Relaxed surfaces of In5Te4Li2As3 (I-4m2)

Miller indices refer to the conventional cell with roughly a = 4.4 Å, c = 44.5 Å. A slab's termination, or an adsorbate's site, needn't be the most stable one. Unless it was free, the lattice is the bulk crystal's, which may come from another functional.

A (001) slab (6 As, 10 In, 4 Li and 8 Te atoms), relaxed in r2SCAN+rVV10 with the first 18 atoms held:
28
Lattice="6.1941 0 0 0 6.1941 0 0 0 36.5881" pbc="T T F"
Te 4.646 1.549 12.227
Te 1.549 4.646 12.227
Li 0 0 13.828
Li 3.097 3.097 13.828
Te 1.549 1.549 15.432
Te 4.646 4.646 15.432
In 3.097 0 17.162
In 0 3.097 17.162
As 4.646 1.549 18.649
As 1.549 4.646 18.649
In 0 0 20.136
In 3.097 3.097 20.136
As 1.549 1.549 21.623
As 4.646 4.646 21.623
In 3.097 0 23.11
In 0 3.097 23.11
As 4.646 1.549 24.598
As 1.549 4.646 24.598
Li 0 0 7.942
Te 1.726 1.726 8.754
Te 4.468 4.468 8.754
In 3.097 0 10.493
In 0 3.097 10.493
In 0 0 26.092
In 3.097 3.097 26.092
Te 1.726 1.371 27.832
Te 4.469 4.823 27.832
Li 0 3.097 28.646

A (1 1 14) slab (15 As, 25 In, 10 Li and 20 Te atoms), relaxed in r2SCAN+rVV10:
70
Lattice="6.1941 0 0 0 31.0641 0 0 0 23.6398" pbc="T T F"
Te 4.703 7.529 6.76
Te 4.701 29.36 6.968
Te 4.568 2.934 7.083
Te 4.536 12.221 7.079
As 4.523 16.536 7.3
Li 5.944 9.842 7.362
As 4.52 20.75 7.427
As 4.528 24.913 7.36
Li 6.003 0.594 7.5
In 5.835 5.307 7.711
In 5.788 27.12 7.949
In 5.897 14.461 7.959
In 5.833 18.634 8.117
In 5.859 22.855 8.182
Li 3.334 7.605 9.124
Te 1.63 9.771 9.3
Li 3.367 29.558 9.335
Te 1.636 0.627 9.49
In 3.173 2.943 9.514
Te 1.73 5.374 9.52
In 3.194 12.055 9.539
As 1.668 14.238 9.641
In 3.2 16.406 9.609
In 3.206 20.709 9.729
In 3.203 24.979 9.651
Te 1.719 27.352 9.728
As 1.657 18.551 9.764
As 1.648 22.836 9.871
Te 4.683 7.573 11.571
In 0.084 9.862 11.63
Li 0.131 5.373 11.712
As 4.725 12.032 11.7
In 0.092 0.804 11.82
Te 4.73 3.139 11.847
In 0.071 14.197 11.756
As 4.691 16.336 11.82
Te 4.73 29.533 11.793
In 0.071 18.475 11.884
As 4.725 20.64 11.94
Li 0.131 27.3 11.928
In 0.084 22.81 12.01
Te 4.683 25.1 12.069
As 1.648 9.836 13.769
Te 1.719 5.32 13.911
In 3.206 11.964 13.911
As 1.657 14.121 13.875
In 3.203 7.693 13.989
In 3.2 16.267 14.031
As 1.668 18.434 13.999
In 3.194 20.617 14.1
Te 1.73 27.299 14.12
In 3.173 29.729 14.126
Te 1.636 0.981 14.15
Li 3.367 3.114 14.304
Te 1.63 22.901 14.34
Li 3.334 25.067 14.516
In 5.859 9.817 15.457
In 5.833 14.038 15.523
In 5.788 5.552 15.691
In 5.897 18.211 15.681
In 5.835 27.365 15.929
Li 6.003 1.014 16.14
As 4.52 11.923 16.213
As 4.528 7.759 16.28
As 4.523 16.136 16.34
Li 5.944 22.831 16.278
Te 4.536 20.451 16.561
Te 4.568 29.738 16.557
Te 4.701 3.312 16.671
Te 4.703 25.143 16.88

A (101) slab (9 As, 15 In, 6 Li and 12 Te atoms), relaxed in r2SCAN+rVV10 with the first 14 atoms held:
42
Lattice="4.3799 0 0 -2.19 22.3556 0 0 0 26.9332" pbc="T T F"
In 0 6.202 11.529
As 2.19 7.681 11.675
In 0 12.122 12.112
As 2.19 13.602 12.257
Li 0 18.399 12.729
Te 2.19 19.992 12.886
Li 2.19 2.67 13.382
Te 0 4.265 13.539
In 2.19 8.947 14
As 0 10.427 14.145
In 2.19 14.867 14.582
Te 0 16.588 14.752
In 2.19 21.497 15.235
Te 2.19 0.862 15.404
As 2.19 8.429 7.127
In 0 7.11 7.675
As 2.19 14.242 7.746
In 0 12.942 8.314
Te 2.19 20.662 8.272
Li 0 19.222 8.619
Te 0 4.726 9.093
Li 2.19 3.117 9.162
In 2.19 9.356 9.622
As 0 10.817 9.838
In 2.19 15.315 10.181
Te 0 17.041 10.355
In 2.19 21.851 10.683
Te 2.19 1.242 11.07
As 2.19 7.154 15.929
In 0 5.62 16.027
As 2.19 13.067 16.519
In 0 11.519 16.555
Li 0 17.928 17.236
Te 2.19 19.606 17.377
Li 2.19 2.589 17.695
In 2.19 8.867 17.869
Te 0 4.025 18.196
In 2.19 14.782 18.406
As 0 10.08 18.747
In 2.19 21.76 19.051
Te 0 16.084 19.478
Te 2.19 0.682 20.064

A (100) slab (15 As, 25 In, 10 Li and 20 Te atoms), relaxed in r2SCAN+rVV10:
70
Lattice="4.3799 0 0 0 44.4962 0 0 0 23.0998" pbc="T T F"
Te 2.19 1.695 6.701
Te 2.19 39.491 6.744
Te 2.19 27.585 6.809
Te 2.19 20.774 6.897
As 2.19 8.181 6.999
As 2.19 14.126 7.004
As 2.19 33.501 6.963
In 0 0.071 7.23
Li 0 25.942 7.309
Li 0 19.213 7.431
In 0 6.935 7.682
In 0 12.893 7.707
In 0 32.179 7.69
In 0 38.086 7.682
Li 2.19 41.043 9.146
Li 2.19 3.068 9.184
In 2.19 22.219 9.224
Te 0 4.671 9.316
In 2.19 15.486 9.299
Te 0 17.225 9.329
Te 0 23.996 9.25
In 2.19 28.715 9.266
In 2.19 34.683 9.297
Te 0 42.655 9.261
In 2.19 9.448 9.35
As 0 10.922 9.437
As 0 30.256 9.413
As 0 36.243 9.452
Te 2.19 1.557 11.55
In 0 6.412 11.55
As 2.19 7.914 11.55
In 0 12.53 11.55
As 2.19 14.032 11.55
Li 0 18.929 11.55
Te 2.19 20.607 11.55
Li 0 25.426 11.55
Te 2.19 27.104 11.55
In 0 31.757 11.55
As 2.19 33.322 11.55
In 0 37.834 11.55
Te 2.19 39.616 11.55
In 0 44.303 11.55
As 0 36.243 13.648
In 2.19 9.448 13.75
As 0 10.922 13.663
As 0 30.256 13.687
Te 0 4.671 13.784
In 2.19 15.486 13.8
Te 0 17.225 13.771
Te 0 23.996 13.85
In 2.19 28.715 13.834
In 2.19 34.683 13.803
Te 0 42.655 13.839
Li 2.19 3.068 13.916
In 2.19 22.219 13.876
Li 2.19 41.043 13.954
In 0 6.935 15.418
In 0 12.893 15.393
In 0 32.179 15.41
In 0 38.086 15.418
Li 0 19.213 15.669
Li 0 25.942 15.791
In 0 0.071 15.869
As 2.19 8.181 16.101
As 2.19 14.126 16.096
As 2.19 33.501 16.137
Te 2.19 20.774 16.202
Te 2.19 27.585 16.291
Te 2.19 1.695 16.399
Te 2.19 39.491 16.356

A (001) slab (6 As, 10 In, 4 Li and 8 Te atoms), relaxed in r2SCAN+rVV10:
28
Lattice="6.1941 0 0 0 6.1941 0 0 0 36.5881" pbc="T T F"
In 0 0 8.839
Te 1.831 1.83 8.818
Te 4.364 4.364 8.818
Li 3.097 0 10.488
Li 0 3.097 10.487
Te 4.667 1.529 12.102
Te 1.527 4.666 12.102
In 3.097 3.097 13.804
In 0 0 13.858
As 1.559 1.556 15.319
As 4.635 4.638 15.319
In 3.097 0 16.811
In 0 3.097 16.802
As 4.652 1.549 18.294
As 1.543 4.646 18.294
In 0 0 19.786
In 3.097 3.097 19.777
As 1.559 1.541 21.269
As 4.635 4.653 21.269
In 0 3.097 22.73
In 3.097 0 22.784
Te 4.667 1.569 24.486
Te 1.527 4.626 24.486
Li 0 0 26.101
Li 3.097 3.097 26.1
In 0 3.097 27.749
Te 1.831 1.267 27.77
Te 4.364 4.927 27.77

A (001) slab (12 As, 20 In, 8 Li and 16 Te atoms), relaxed in r2SCAN+rVV10 with the first 30 atoms held:
56
Lattice="6.1941 0 0 0 6.1941 0 0 0 58.8362" pbc="T T F"
As 4.646 1.549 18.649
As 1.549 4.646 18.649
In 0 0 20.136
In 3.097 3.097 20.136
As 1.549 1.549 21.623
As 4.646 4.646 21.623
In 3.097 0 23.11
In 0 3.097 23.11
As 4.646 1.549 24.598
As 1.549 4.646 24.598
In 0 0 26.084
In 3.097 3.097 26.084
Te 1.549 1.549 27.814
Te 4.646 4.646 27.814
Li 3.097 0 29.418
Li 0 3.097 29.418
Te 4.646 1.549 31.019
Te 1.549 4.646 31.019
In 0 0 32.747
In 3.097 3.097 32.747
Te 1.549 1.549 34.475
Te 4.646 4.646 34.475
Li 3.097 0 36.076
Li 0 3.097 36.076
Te 4.646 1.549 37.68
Te 1.549 4.646 37.68
In 0 0 39.41
In 3.097 3.097 39.41
As 1.549 1.549 40.897
As 4.646 4.646 40.897
Li 0 0 7.943
Te 1.727 1.727 8.757
Te 4.467 4.467 8.757
In 3.097 0 10.496
In 0 3.097 10.496
Te 4.667 1.527 12.23
Te 1.527 4.667 12.23
Li 3.097 3.097 13.801
Li 0 0 13.86
Te 1.557 1.557 15.43
Te 4.638 4.638 15.43
In 3.097 0 17.16
In 0 3.097 17.16
In 3.097 0 42.386
In 0 3.097 42.386
As 4.652 1.542 43.874
As 1.542 4.652 43.874
In 3.097 3.097 45.344
In 0 0 45.382
As 1.563 1.563 46.852
As 4.632 4.632 46.852
In 3.097 0 48.345
In 0 3.097 48.345
Te 4.822 1.372 50.086
Te 1.372 4.822 50.086
Li 3.097 3.097 50.906
